Relaxed structures from a DFT study of an adlayer of CH3C on N/Ti-terminated TiN(100)

They can include metastable forms and reference structures, such as a clean host or a free molecule. Learned potentials proposed many of the starting structures, and made any amorphous part.

A slab (C12H18N48Ti48), relaxed in rev-vdW-DF2 with the first 48 atoms held:
126
Lattice="10.7848 0 0 -4.148 9.9552 0 0 0 22.5" pbc="T T F"
N 0.01 0 6
Ti 2.084 0.415 6
N 4.158 0.83 6
Ti 6.232 1.244 6
N 8.306 1.659 6
Ti -0.405 2.074 6
N 1.669 2.489 6
Ti 3.743 2.904 6
N 5.817 3.318 6
Ti 7.891 3.733 6
N -0.82 4.148 6
Ti 1.254 4.563 6
N 3.328 4.978 6
Ti 5.402 5.392 6
N 7.476 5.807 6
Ti -1.234 6.222 6
N 0.84 6.637 6
Ti 2.914 7.052 6
N 4.988 7.466 6
Ti 7.062 7.881 6
N -1.649 8.296 6
Ti 0.425 8.711 6
N 2.499 9.126 6
Ti 4.573 9.54 6
Ti 0.01 0 8.115
N 2.084 0.415 8.115
Ti 4.158 0.83 8.115
N 6.232 1.244 8.115
Ti 8.306 1.659 8.115
N -0.405 2.074 8.115
Ti 1.669 2.489 8.115
N 3.743 2.904 8.115
Ti 5.817 3.318 8.115
N 7.891 3.733 8.115
Ti -0.82 4.148 8.115
N 1.254 4.563 8.115
Ti 3.328 4.978 8.115
N 5.402 5.392 8.115
Ti 7.476 5.807 8.115
N -1.234 6.222 8.115
Ti 0.84 6.637 8.115
N 2.914 7.052 8.115
Ti 4.988 7.466 8.115
N 7.062 7.881 8.115
Ti -1.649 8.296 8.115
N 0.425 8.711 8.115
Ti 2.499 9.126 8.115
N 4.573 9.54 8.115
N 4.144 0.834 10.246
Ti 6.226 1.222 10.207
N 8.294 1.664 10.248
Ti -0.388 2.079 10.234
Ti 3.731 2.894 10.191
N 5.813 3.313 10.217
Ti 7.905 3.733 10.219
Ti 1.246 4.577 10.195
N 3.33 4.986 10.219
Ti 5.409 5.403 10.212
N 7.487 5.811 10.237
N 0.847 6.641 10.241
Ti 2.916 7.084 10.216
N 4.997 7.466 10.243
Ti 0.439 8.717 10.167
Ti 4.565 9.543 10.174
Ti 2.095 0.397 10.304
N 1.666 2.489 10.284
N -0.819 4.146 10.258
Ti -1.213 6.255 10.253
Ti 7.061 7.895 10.295
N -1.643 8.3 10.279
N 2.504 9.131 10.254
N -4.139 9.946 10.28
Ti 5.77 3.412 12.187
Ti 3.371 4.901 12.184
Ti 7.418 5.676 12.201
N 0.493 8.736 12.163
N 4.534 9.568 12.206
Ti 4.17 0.8 12.307
N 6.154 1.348 12.315
Ti 8.204 1.625 12.265
Ti 1.681 2.628 12.343
Ti -0.774 4.105 12.299
N 1.308 4.638 12.313
Ti 0.878 6.698 12.32
N 2.95 6.972 12.329
Ti 4.97 7.506 12.309
Ti 6.505 9.898 12.345
N 2.033 0.455 12.437
N -0.501 1.982 12.374
N 3.723 2.901 12.411
N 7.878 3.709 12.411
N 5.39 5.411 12.418
N -1.237 6.142 12.386
N 7.133 7.784 12.415
Ti -1.46 8.302 12.458
Ti 2.508 9.136 12.479
C 2.65 0.035 13.647
C 6.463 0.878 13.628
C 0.001 2.515 13.591
C -0.828 6.692 13.649
C 6.546 8.268 13.609
C 2.794 7.484 13.651
H 6.522 2.797 14.72
H 2.58 5.57 14.723
C 6.2 1.74 14.846
C -0.675 2.195 14.909
C -0.966 5.912 14.937
C 2.971 6.601 14.869
C 2.367 0.604 15.006
H 9.924 1.111 15.043
H 9.134 2.706 15.028
H 6.696 6.615 15.032
C 6.858 7.712 14.969
H 2.439 1.709 15.053
H -0.194 5.127 15.06
H -1.952 5.418 15.051
H 5.14 1.753 15.157
H 4.02 6.51 15.204
H -2.884 7.909 15.273
H 1.364 0.33 15.379
H 3.102 0.191 15.716
H 6.774 1.343 15.697
H -0.042 2.522 15.747
H 2.403 7.029 15.709
H 6.19 8.171 15.714
H -0.852 6.599 15.79

A slab (C14H21N48Ti48), relaxed in rev-vdW-DF2 with the first 48 atoms held:
131
Lattice="10.7848 0 0 -4.148 9.9552 0 0 0 22.5" pbc="T T F"
N 0.01 0 6
Ti 2.084 0.415 6
N 4.158 0.83 6
Ti 6.232 1.244 6
N 8.306 1.659 6
Ti -0.405 2.074 6
N 1.669 2.489 6
Ti 3.743 2.904 6
N 5.817 3.318 6
Ti 7.891 3.733 6
N -0.82 4.148 6
Ti 1.254 4.563 6
N 3.328 4.978 6
Ti 5.402 5.392 6
N 7.476 5.807 6
Ti -1.234 6.222 6
N 0.84 6.637 6
Ti 2.914 7.052 6
N 4.988 7.466 6
Ti 7.062 7.881 6
N -1.649 8.296 6
Ti 0.425 8.711 6
N 2.499 9.126 6
Ti 4.573 9.54 6
Ti 0.01 0 8.115
N 2.084 0.415 8.115
Ti 4.158 0.83 8.115
N 6.232 1.244 8.115
Ti 8.306 1.659 8.115
N -0.405 2.074 8.115
Ti 1.669 2.489 8.115
N 3.743 2.904 8.115
Ti 5.817 3.318 8.115
N 7.891 3.733 8.115
Ti -0.82 4.148 8.115
N 1.254 4.563 8.115
Ti 3.328 4.978 8.115
N 5.402 5.392 8.115
Ti 7.476 5.807 8.115
N -1.234 6.222 8.115
Ti 0.84 6.637 8.115
N 2.914 7.052 8.115
Ti 4.988 7.466 8.115
N 7.062 7.881 8.115
Ti -1.649 8.296 8.115
N 0.425 8.711 8.115
Ti 2.499 9.126 8.115
N 4.573 9.54 8.115
Ti 0.425 8.721 10.147
Ti 6.199 1.216 10.234
N 8.307 1.662 10.21
Ti -0.364 2.083 10.234
N 5.812 3.313 10.224
Ti 7.901 3.749 10.211
N -0.815 4.145 10.246
Ti 1.258 4.582 10.18
N 3.336 4.976 10.244
Ti 5.403 5.403 10.213
N 7.483 5.823 10.229
Ti -1.22 6.253 10.243
N 0.838 6.64 10.227
Ti 2.905 7.068 10.207
N 4.99 7.467 10.247
N 2.499 9.131 10.236
Ti 4.562 9.531 10.182
Ti 2.099 0.412 10.325
N 4.149 0.833 10.266
N 1.671 2.492 10.299
Ti 3.713 2.893 10.258
Ti 7.048 7.905 10.283
N -1.659 8.301 10.265
N -4.143 9.95 10.29
N 0.448 8.701 12.12
Ti 8.278 1.684 12.152
Ti 5.909 3.401 12.183
N 1.252 4.663 12.233
Ti 7.423 5.694 12.19
Ti -0.795 4.128 12.291
Ti 3.343 4.942 12.282
Ti 0.866 6.7 12.32
N 2.94 6.974 12.333
Ti 4.956 7.497 12.308
N 4.508 9.607 12.253
Ti 4.183 0.689 12.429
N 6.271 1.291 12.428
N -0.459 2.009 12.404
N 3.846 2.868 12.374
N 7.916 3.724 12.417
N 5.39 5.401 12.419
N -1.258 6.154 12.375
N 7.117 7.792 12.411
Ti -1.49 8.269 12.434
Ti 2.47 9.127 12.392
Ti 6.514 9.894 12.364
N 2.045 0.469 12.469
Ti 1.636 2.677 12.467
C 3.252 3.227 13.618
C -0.796 6.654 13.642
C 2.692 7.515 13.637
C 6.482 8.226 13.605
C 5.832 0.732 13.681
C -0.043 2.576 13.651
C -1.603 9.878 13.691
H 4.984 3.841 14.832
C -0.74 2.23 14.944
C 4.027 3.283 14.908
H 2.33 5.72 14.861
C -1.019 5.911 14.941
C 2.861 6.693 14.897
C 6.785 7.629 14.95
H 7.549 0.603 15.034
C 6.542 1.055 14.972
H 9.042 2.689 15.039
H -1.994 5.384 14.992
H 6.585 6.537 14.984
C 2.171 0.394 15.065
H 9.922 1.139 15.086
H 2.137 1.493 15.14
H -0.235 5.157 15.146
H 6.656 2.141 15.161
H 3.915 6.48 15.159
H 4.26 2.278 15.293
H -2.95 7.782 15.252
H 1.185 0.019 15.387
H 3.425 3.799 15.671
H 2.429 7.257 15.737
H 6.138 8.088 15.713
H 2.916 0.01 15.781
H 5.964 0.639 15.812
H -0.141 2.595 15.791
H -0.995 6.625 15.779

A slab (C14H21N48Ti48), relaxed in rev-vdW-DF2 with the first 48 atoms held:
131
Lattice="10.7848 0 0 -4.148 9.9552 0 0 0 22.5" pbc="T T F"
N 0.01 0 6
Ti 2.084 0.415 6
N 4.158 0.83 6
Ti 6.232 1.244 6
N 8.306 1.659 6
Ti -0.405 2.074 6
N 1.669 2.489 6
Ti 3.743 2.904 6
N 5.817 3.318 6
Ti 7.891 3.733 6
N -0.82 4.148 6
Ti 1.254 4.563 6
N 3.328 4.978 6
Ti 5.402 5.392 6
N 7.476 5.807 6
Ti -1.234 6.222 6
N 0.84 6.637 6
Ti 2.914 7.052 6
N 4.988 7.466 6
Ti 7.062 7.881 6
N -1.649 8.296 6
Ti 0.425 8.711 6
N 2.499 9.126 6
Ti 4.573 9.54 6
Ti 0.01 0 8.115
N 2.084 0.415 8.115
Ti 4.158 0.83 8.115
N 6.232 1.244 8.115
Ti 8.306 1.659 8.115
N -0.405 2.074 8.115
Ti 1.669 2.489 8.115
N 3.743 2.904 8.115
Ti 5.817 3.318 8.115
N 7.891 3.733 8.115
Ti -0.82 4.148 8.115
N 1.254 4.563 8.115
Ti 3.328 4.978 8.115
N 5.402 5.392 8.115
Ti 7.476 5.807 8.115
N -1.234 6.222 8.115
Ti 0.84 6.637 8.115
N 2.914 7.052 8.115
Ti 4.988 7.466 8.115
N 7.062 7.881 8.115
Ti -1.649 8.296 8.115
N 0.425 8.711 8.115
Ti 2.499 9.126 8.115
N 4.573 9.54 8.115
Ti 7.892 3.742 10.148
Ti 2.077 0.418 10.213
N 4.158 0.843 10.228
N 8.298 1.657 10.233
Ti -0.418 2.082 10.212
N 1.666 2.483 10.248
N -0.821 4.146 10.231
Ti 1.24 4.554 10.173
Ti -1.251 6.189 10.226
N 0.849 6.64 10.243
Ti 2.922 7.013 10.233
N -1.654 8.283 10.225
Ti 0.421 8.709 10.213
N 2.5 9.13 10.215
Ti 4.578 9.553 10.188
N -4.135 9.95 10.246
Ti 6.24 1.292 10.252
Ti 3.725 2.933 10.273
N 5.808 3.327 10.267
N 3.326 4.975 10.296
Ti 5.415 5.375 10.332
N 7.47 5.81 10.259
N 4.992 7.471 10.289
Ti 7.042 7.873 10.268
N 7.92 3.726 12.119
Ti 4.101 0.718 12.189
N 1.175 4.556 12.191
Ti -1.553 8.373 12.184
Ti 2.469 9.151 12.163
Ti 8.306 1.718 12.315
N -0.394 1.971 12.331
Ti 1.625 2.517 12.312
Ti 0.876 6.63 12.287
Ti 4.984 7.619 12.348
N 4.504 9.601 12.306
Ti 6.651 9.901 12.283
N 2.065 0.411 12.416
N 6.198 1.197 12.431
N 3.763 2.821 12.404
Ti 5.952 3.338 12.429
Ti -0.839 4.128 12.398
Ti 7.556 5.665 12.44
N -1.168 6.263 12.368
N 2.962 7.131 12.399
N 7.189 7.819 12.377
N 0.449 8.697 12.418
Ti 3.144 4.936 12.477
N 5.351 5.414 12.471
C -0.605 2.515 13.639
C 3.198 3.242 13.646
C 2.589 6.536 13.649
C 6.539 8.19 13.578
C 6.601 1.802 13.668
C 6.014 5.071 13.693
C -1.508 5.711 13.661
H 9.766 0.732 14.867
H 3.296 1.423 14.873
C -0.45 1.684 14.894
C 3.444 2.522 14.942
C -0.836 6.17 14.938
C 2.652 7.317 14.938
C 7.239 8.196 14.91
H -2.623 8.814 14.911
C 6.546 1.045 14.97
H -0.754 7.271 15.037
H 1.847 8.071 15.036
H 7.352 0.292 15.072
H 5.587 0.515 15.132
H 0.599 1.427 15.137
C 5.469 5.318 15.067
H 0.181 5.753 15.064
H 3.616 7.844 15.074
H 4.442 4.936 15.186
H 7.519 7.179 15.229
H 4.46 2.694 15.336
H 5.446 6.389 15.329
H -0.842 2.263 15.743
H 2.729 2.888 15.696
H 6.577 8.623 15.679
H 6.673 1.75 15.805
H 6.122 4.814 15.798
H -1.428 5.816 15.796
H 2.545 6.627 15.788

A slab (C14H21N48Ti48), relaxed in rev-vdW-DF2 with the first 48 atoms held:
131
Lattice="10.7848 0 0 -4.148 9.9552 0 0 0 22.5" pbc="T T F"
N 0.01 0 6
Ti 2.084 0.415 6
N 4.158 0.83 6
Ti 6.232 1.244 6
N 8.306 1.659 6
Ti -0.405 2.074 6
N 1.669 2.489 6
Ti 3.743 2.904 6
N 5.817 3.318 6
Ti 7.891 3.733 6
N -0.82 4.148 6
Ti 1.254 4.563 6
N 3.328 4.978 6
Ti 5.402 5.392 6
N 7.476 5.807 6
Ti -1.234 6.222 6
N 0.84 6.637 6
Ti 2.914 7.052 6
N 4.988 7.466 6
Ti 7.062 7.881 6
N -1.649 8.296 6
Ti 0.425 8.711 6
N 2.499 9.126 6
Ti 4.573 9.54 6
Ti 0.01 0 8.115
N 2.084 0.415 8.115
Ti 4.158 0.83 8.115
N 6.232 1.244 8.115
Ti 8.306 1.659 8.115
N -0.405 2.074 8.115
Ti 1.669 2.489 8.115
N 3.743 2.904 8.115
Ti 5.817 3.318 8.115
N 7.891 3.733 8.115
Ti -0.82 4.148 8.115
N 1.254 4.563 8.115
Ti 3.328 4.978 8.115
N 5.402 5.392 8.115
Ti 7.476 5.807 8.115
N -1.234 6.222 8.115
Ti 0.84 6.637 8.115
N 2.914 7.052 8.115
Ti 4.988 7.466 8.115
N 7.062 7.881 8.115
Ti -1.649 8.296 8.115
N 0.425 8.711 8.115
Ti 2.499 9.126 8.115
N 4.573 9.54 8.115
N 4.152 0.83 10.228
Ti 6.237 1.238 10.21
N 8.302 1.664 10.246
N 1.659 2.478 10.225
Ti 3.747 2.898 10.194
N 5.814 3.324 10.24
Ti 7.885 3.723 10.207
N -0.818 4.143 10.219
Ti 1.252 4.575 10.19
N 7.483 5.813 10.235
N 0.842 6.632 10.246
Ti 2.92 7.061 10.225
Ti 0.439 8.704 10.159
N 2.501 9.124 10.23
Ti 4.564 9.537 10.161
Ti 2.091 0.374 10.266
Ti -0.436 2.029 10.255
N 3.332 4.985 10.258
Ti 5.4 5.394 10.273
Ti -1.217 6.263 10.256
N 4.992 7.464 10.271
Ti 7.052 7.917 10.285
N -1.649 8.296 10.287
N -4.139 9.953 10.274
N 0.49 8.727 12.141
N 4.519 9.54 12.146
Ti 1.708 2.573 12.175
Ti -0.805 4.139 12.174
Ti 7.544 5.721 12.182
Ti 4.196 0.786 12.29
N 6.211 1.363 12.334
Ti 8.293 1.613 12.323
N 3.715 2.819 12.325
Ti 5.747 3.378 12.259
Ti 3.282 4.836 12.295
Ti 0.865 6.687 12.322
N 2.049 0.483 12.398
N -0.4 2.132 12.433
N 7.898 3.728 12.403
N 1.257 4.563 12.401
N 5.518 5.488 12.424
N -1.211 6.166 12.446
N 2.93 6.946 12.407
Ti 4.904 7.592 12.425
Ti 2.495 9.154 12.437
Ti 6.502 9.922 12.432
N 7.139 7.869 12.458
Ti -1.457 8.344 12.479
C 2.634 0.088 13.641
C 6.349 0.801 13.641
C 4.883 4.997 13.568
C 10.031 1.508 13.673
C -0.844 6.789 13.685
C 2.791 7.596 13.672
C 6.438 8.142 13.678
H 2.562 1.933 14.837
C 2.401 0.836 14.925
C 6.164 1.593 14.912
H 6.585 4.816 14.943
C 5.493 5.011 14.939
H 2.632 5.815 14.948
H 5.161 2.052 15.005
C -0.737 2.285 14.963
H 6.908 2.401 15.047
H 9.245 3.046 15.026
C -0.924 6.033 14.985
C 2.704 6.917 15.011
H 0.22 2.812 15.146
H -0.113 5.289 15.111
H -1.882 5.489 15.109
C 7.027 7.998 15.052
H -2.762 8.464 15.127
H 1.384 0.687 15.326
H 7.15 6.953 15.38
H 5.328 5.971 15.453
H 5.019 4.237 15.562
H 3.58 7.155 15.639
H 1.821 7.287 15.556
H 3.115 0.475 15.682
H 6.282 0.907 15.764
H 9.891 1.595 15.807
H -0.846 6.737 15.826
H 6.353 8.485 15.775

A slab (C14H21N48Ti48), relaxed in rev-vdW-DF2 with the first 48 atoms held:
131
Lattice="10.7848 0 0 -4.148 9.9552 0 0 0 22.5" pbc="T T F"
N 0.01 0 6
Ti 2.084 0.415 6
N 4.158 0.83 6
Ti 6.232 1.244 6
N 8.306 1.659 6
Ti -0.405 2.074 6
N 1.669 2.489 6
Ti 3.743 2.904 6
N 5.817 3.318 6
Ti 7.891 3.733 6
N -0.82 4.148 6
Ti 1.254 4.563 6
N 3.328 4.978 6
Ti 5.402 5.392 6
N 7.476 5.807 6
Ti -1.234 6.222 6
N 0.84 6.637 6
Ti 2.914 7.052 6
N 4.988 7.466 6
Ti 7.062 7.881 6
N -1.649 8.296 6
Ti 0.425 8.711 6
N 2.499 9.126 6
Ti 4.573 9.54 6
Ti 0.01 0 8.115
N 2.084 0.415 8.115
Ti 4.158 0.83 8.115
N 6.232 1.244 8.115
Ti 8.306 1.659 8.115
N -0.405 2.074 8.115
Ti 1.669 2.489 8.115
N 3.743 2.904 8.115
Ti 5.817 3.318 8.115
N 7.891 3.733 8.115
Ti -0.82 4.148 8.115
N 1.254 4.563 8.115
Ti 3.328 4.978 8.115
N 5.402 5.392 8.115
Ti 7.476 5.807 8.115
N -1.234 6.222 8.115
Ti 0.84 6.637 8.115
N 2.914 7.052 8.115
Ti 4.988 7.466 8.115
N 7.062 7.881 8.115
Ti -1.649 8.296 8.115
N 0.425 8.711 8.115
Ti 2.499 9.126 8.115
N 4.573 9.54 8.115
Ti 2.073 0.42 10.182
N 4.162 0.836 10.218
Ti 6.255 1.288 10.239
N 8.306 1.654 10.245
Ti -0.397 2.085 10.203
N 1.673 2.487 10.231
Ti 7.902 3.732 10.174
N -0.818 4.149 10.232
Ti 1.255 4.564 10.154
Ti -1.237 6.216 10.229
N 0.84 6.638 10.246
N 4.985 7.462 10.239
Ti 0.42 8.69 10.186
N 2.493 9.126 10.217
Ti 4.582 9.548 10.212
N -4.137 9.954 10.244
Ti 3.737 2.945 10.251
N 5.821 3.323 10.278
N 3.337 4.98 10.282
Ti 5.42 5.363 10.287
N 7.477 5.808 10.282
Ti 2.901 7.009 10.255
Ti 7.063 7.883 10.287
N -1.657 8.289 10.26
N 1.222 4.543 12.124
Ti 4.108 0.741 12.16
N 7.97 3.708 12.19
Ti 4.927 7.569 12.189
Ti 2.468 9.12 12.169
Ti 0.074 0.015 12.283
N 2.12 0.488 12.274
Ti 8.248 1.651 12.287
N -0.488 2.027 12.325
Ti 0.808 6.581 12.332
Ti -1.613 8.435 12.303
N 6.173 1.175 12.396
Ti 1.652 2.516 12.377
N 3.781 2.831 12.399
Ti 5.941 3.352 12.432
Ti -0.759 4.107 12.371
Ti 7.57 5.663 12.422
N -1.258 6.318 12.418
N 0.413 8.7 12.399
N 4.547 9.552 12.411
Ti 3.147 4.937 12.473
N 5.34 5.42 12.464
N 2.898 7.102 12.451
N 6.951 7.836 12.456
C 6.546 1.772 13.641
C 0.021 2.34 13.632
C -3.2 8.335 13.596
C 3.253 3.271 13.661
C 6.042 5.138 13.679
C -1.036 5.649 13.659
C 2.498 6.488 13.686
C 6.514 0.959 14.912
H 3.326 1.429 14.857
C -0.79 2.095 14.89
C 3.482 2.525 14.948
H 8.992 2.568 14.863
H 7.325 0.208 14.973
C -1.04 6.307 15.014
C 2.614 7.214 15
H -0.941 7.408 14.969
C 6.973 8.397 14.964
H 5.874 8.543 14.951
H 5.558 0.419 15.054
H 9.846 1.027 15.139
H 4.462 4.893 15.144
C 5.474 5.321 15.056
H 3.574 7.756 15.113
H 1.804 7.95 15.167
H 4.492 2.682 15.365
H 5.399 6.375 15.369
H -3.374 9.244 15.518
H -0.2 5.913 15.61
H -1.961 6.084 15.581
H 7.179 7.492 15.561
H -0.254 2.547 15.737
H 2.751 2.881 15.691
H 6.639 1.624 15.78
H 6.134 4.819 15.782
H 2.559 6.489 15.826

A slab (C16H24N48Ti48), relaxed in rev-vdW-DF2 with the first 48 atoms held:
136
Lattice="10.7848 0 0 -4.148 9.9552 0 0 0 22.5" pbc="T T F"
N 0.01 0 6
Ti 2.084 0.415 6
N 4.158 0.83 6
Ti 6.232 1.244 6
N 8.306 1.659 6
Ti -0.405 2.074 6
N 1.669 2.489 6
Ti 3.743 2.904 6
N 5.817 3.318 6
Ti 7.891 3.733 6
N -0.82 4.148 6
Ti 1.254 4.563 6
N 3.328 4.978 6
Ti 5.402 5.392 6
N 7.476 5.807 6
Ti -1.234 6.222 6
N 0.84 6.637 6
Ti 2.914 7.052 6
N 4.988 7.466 6
Ti 7.062 7.881 6
N -1.649 8.296 6
Ti 0.425 8.711 6
N 2.499 9.126 6
Ti 4.573 9.54 6
Ti 0.01 0 8.115
N 2.084 0.415 8.115
Ti 4.158 0.83 8.115
N 6.232 1.244 8.115
Ti 8.306 1.659 8.115
N -0.405 2.074 8.115
Ti 1.669 2.489 8.115
N 3.743 2.904 8.115
Ti 5.817 3.318 8.115
N 7.891 3.733 8.115
Ti -0.82 4.148 8.115
N 1.254 4.563 8.115
Ti 3.328 4.978 8.115
N 5.402 5.392 8.115
Ti 7.476 5.807 8.115
N -1.234 6.222 8.115
Ti 0.84 6.637 8.115
N 2.914 7.052 8.115
Ti 4.988 7.466 8.115
N 7.062 7.881 8.115
Ti -1.649 8.296 8.115
N 0.425 8.711 8.115
Ti 2.499 9.126 8.115
N 4.573 9.54 8.115
Ti 2.083 0.401 10.133
N 4.156 0.828 10.216
Ti 6.219 1.241 10.164
Ti -0.397 2.054 10.242
N 1.668 2.485 10.215
Ti 3.743 2.894 10.208
N 5.815 3.318 10.241
Ti 1.257 4.551 10.173
N 3.328 4.98 10.239
Ti 5.4 5.385 10.207
N 7.485 5.802 10.234
N 4.983 7.475 10.233
Ti 0.405 8.709 10.227
N 0.003 0.003 10.265
N 8.305 1.66 10.265
Ti 7.877 3.703 10.269
N -0.827 4.152 10.276
Ti -1.206 6.224 10.266
N 0.838 6.634 10.265
Ti 2.889 7.035 10.257
Ti 7.089 7.917 10.258
N -1.643 8.284 10.264
N 2.508 9.122 10.271
Ti 4.57 9.575 10.261
N 2.114 0.441 12.103
N 6.139 1.225 12.18
N 1.298 4.459 12.223
Ti 7.391 5.801 12.182
Ti 5.025 7.407 12.179
Ti 1.723 2.44 12.3
N 3.744 3.005 12.323
Ti 5.81 3.258 12.293
Ti -0.696 4.169 12.349
Ti 3.287 5.023 12.263
Ti 2.482 9.246 12.348
Ti 0.169 0.072 12.437
Ti 4.12 0.836 12.368
Ti 8.169 1.623 12.386
N -0.438 2.134 12.403
N 5.389 5.39 12.42
Ti 0.85 6.518 12.384
N 2.992 7.13 12.433
N 7.052 7.854 12.421
Ti -1.656 8.457 12.432
N 0.496 8.704 12.402
N 7.886 3.818 12.479
N -1.294 6.3 12.46
N 4.683 9.537 12.452
C 0.202 1.768 13.647
C 3.717 2.406 13.623
C -0.71 5.743 13.639
C 2.476 6.559 13.624
C 3.943 9.826 13.641
C 7.557 3.102 13.658
C -3.381 8.45 13.687
C -0.12 9.068 13.663
C 3.617 3.204 14.902
H 4.236 6.51 14.944
C -0.078 2.422 14.976
H 0.223 3.487 15.025
H 2.631 3.687 15.043
C 7.303 3.712 15.005
H 4.384 3.995 15.004
H 6.764 4.681 14.967
C 3.136 6.65 14.967
H 7.357 6.719 15.032
C 7.003 7.762 14.964
C 0.603 9.113 14.986
H 1.52 9.733 14.976
H 9.677 0.116 15.089
C -0.938 6.156 15.063
H -1.139 7.236 15.141
H 5.913 7.739 15.13
C 4.454 9.834 15.053
H 9.645 2.368 15.265
H 0.878 8.115 15.366
H 2.932 7.609 15.468
H 8.059 0.652 15.62
H 6.675 3.021 15.589
H 8.224 3.869 15.592
H -1.763 5.623 15.562
H -0.028 5.935 15.643
H 2.728 5.865 15.622
H 4.305 8.888 15.597
H 0.505 1.893 15.746
H -0.08 9.571 15.719
H 3.753 2.516 15.75
H -3.347 8.297 15.822

A slab (C16H24N48Ti48), relaxed in rev-vdW-DF2 with the first 48 atoms held:
136
Lattice="10.7848 0 0 -4.148 9.9552 0 0 0 22.5" pbc="T T F"
N 0.01 0 6
Ti 2.084 0.415 6
N 4.158 0.83 6
Ti 6.232 1.244 6
N 8.306 1.659 6
Ti -0.405 2.074 6
N 1.669 2.489 6
Ti 3.743 2.904 6
N 5.817 3.318 6
Ti 7.891 3.733 6
N -0.82 4.148 6
Ti 1.254 4.563 6
N 3.328 4.978 6
Ti 5.402 5.392 6
N 7.476 5.807 6
Ti -1.234 6.222 6
N 0.84 6.637 6
Ti 2.914 7.052 6
N 4.988 7.466 6
Ti 7.062 7.881 6
N -1.649 8.296 6
Ti 0.425 8.711 6
N 2.499 9.126 6
Ti 4.573 9.54 6
Ti 0.01 0 8.115
N 2.084 0.415 8.115
Ti 4.158 0.83 8.115
N 6.232 1.244 8.115
Ti 8.306 1.659 8.115
N -0.405 2.074 8.115
Ti 1.669 2.489 8.115
N 3.743 2.904 8.115
Ti 5.817 3.318 8.115
N 7.891 3.733 8.115
Ti -0.82 4.148 8.115
N 1.254 4.563 8.115
Ti 3.328 4.978 8.115
N 5.402 5.392 8.115
Ti 7.476 5.807 8.115
N -1.234 6.222 8.115
Ti 0.84 6.637 8.115
N 2.914 7.052 8.115
Ti 4.988 7.466 8.115
N 7.062 7.881 8.115
Ti -1.649 8.296 8.115
N 0.425 8.711 8.115
Ti 2.499 9.126 8.115
N 4.573 9.54 8.115
Ti 0.404 8.713 10.144
Ti 2.08 0.413 10.214
N 4.151 0.828 10.217
Ti 6.216 1.248 10.194
N 8.309 1.663 10.234
Ti 3.744 2.898 10.154
N 5.822 3.32 10.235
Ti 7.889 3.735 10.208
N -0.805 4.147 10.232
N 7.47 5.813 10.23
N 2.49 9.122 10.217
Ti 4.556 9.535 10.169
N 0.007 0.001 10.265
Ti -0.403 2.053 10.259
N 1.664 2.49 10.268
Ti 1.291 4.562 10.258
N 3.33 4.979 10.267
Ti 5.38 5.367 10.259
Ti -1.206 6.257 10.261
N 0.842 6.631 10.277
Ti 2.887 7.048 10.262
N 4.989 7.457 10.273
Ti 7.054 7.9 10.278
N -1.661 8.299 10.273
N 3.773 2.839 12.124
N 0.411 8.773 12.133
Ti -0.877 4.158 12.178
Ti 7.5 5.701 12.178
N 4.441 9.533 12.234
N 6.324 1.273 12.303
Ti 8.349 1.649 12.257
Ti 5.774 3.29 12.295
Ti 4.983 7.582 12.315
Ti 2.424 9.142 12.281
Ti 4.194 0.84 12.416
N -0.365 2.172 12.405
Ti 1.831 2.458 12.407
N 7.901 3.706 12.423
Ti 3.338 4.832 12.404
N -1.25 6.197 12.422
Ti 0.823 6.802 12.426
N 2.983 7.044 12.391
N 7.13 7.801 12.417
Ti -1.52 8.38 12.411
Ti 6.468 9.936 12.385
N 1.957 0.388 12.452
N 1.217 4.627 12.509
N 5.495 5.421 12.56
C 5.798 1.126 13.625
C 10.071 1.516 13.612
C 2.385 7.443 13.633
C 6.549 8.305 13.608
C 2.68 0.546 13.681
C 1.786 4.027 13.693
C 4.914 4.792 13.691
C -0.941 6.825 13.678
H 7.54 0.548 14.841
C 6.647 1.202 14.871
C -0.83 2.182 14.95
H 9.373 3.125 14.941
C 3.152 7.529 14.929
H 3.974 8.273 14.912
H 6.632 4.535 15.044
H -0.702 5.117 15.015
C -1.233 6.079 14.954
C 6.819 7.84 15.005
H 1.051 0.33 15.11
C 2.133 0.519 15.077
H 7.003 2.22 15.113
C 1.685 4.548 15.098
C 5.528 4.644 15.052
H 1.516 5.635 15.123
H -2.304 5.86 15.111
H 3.59 6.564 15.231
H 6.642 6.768 15.167
H -2.933 8.051 15.322
H 0.155 2.396 15.39
H 5.118 3.731 15.514
H 2.336 1.48 15.58
H 9.443 1.498 15.645
H 2.632 4.335 15.619
H 6.037 0.866 15.723
H 0.891 4.076 15.702
H 5.285 5.474 15.742
H 2.46 7.846 15.725
H 6.154 8.385 15.692
H -1.5 9.701 15.673
H -0.9 6.672 15.82
